Relaxed structures from a DFT study of a free-standing (100) film of 2 cation layers cut from θ (C2/m) Al2O3; indexed on a 11.8 × 2.9 × 5.6 Å cell, bare

They can include metastable forms, forms that only their symmetry keeps from distorting, and reference structures, such as a clean host or a free molecule. Many lattices were held, and may come from another functional. Learned potentials proposed many of the starting structures, and made any amorphous part.

A film (4 Al and 6 O atoms), relaxed in r2SCAN+rVV10:
10
Lattice="2.9037 0 0 0 5.6099 0 0 0 17.9" pbc="T T F"
O 1.432 1.511 7.007
O 1.432 3.934 7.007
Al 2.884 2.722 7.288
Al 1.432 5.527 7.785
O 2.884 5.527 8.784
O 2.884 2.722 9.116
Al 1.432 2.722 10.115
Al 2.884 5.527 10.613
O 1.432 1.129 10.893
O 1.432 4.316 10.893
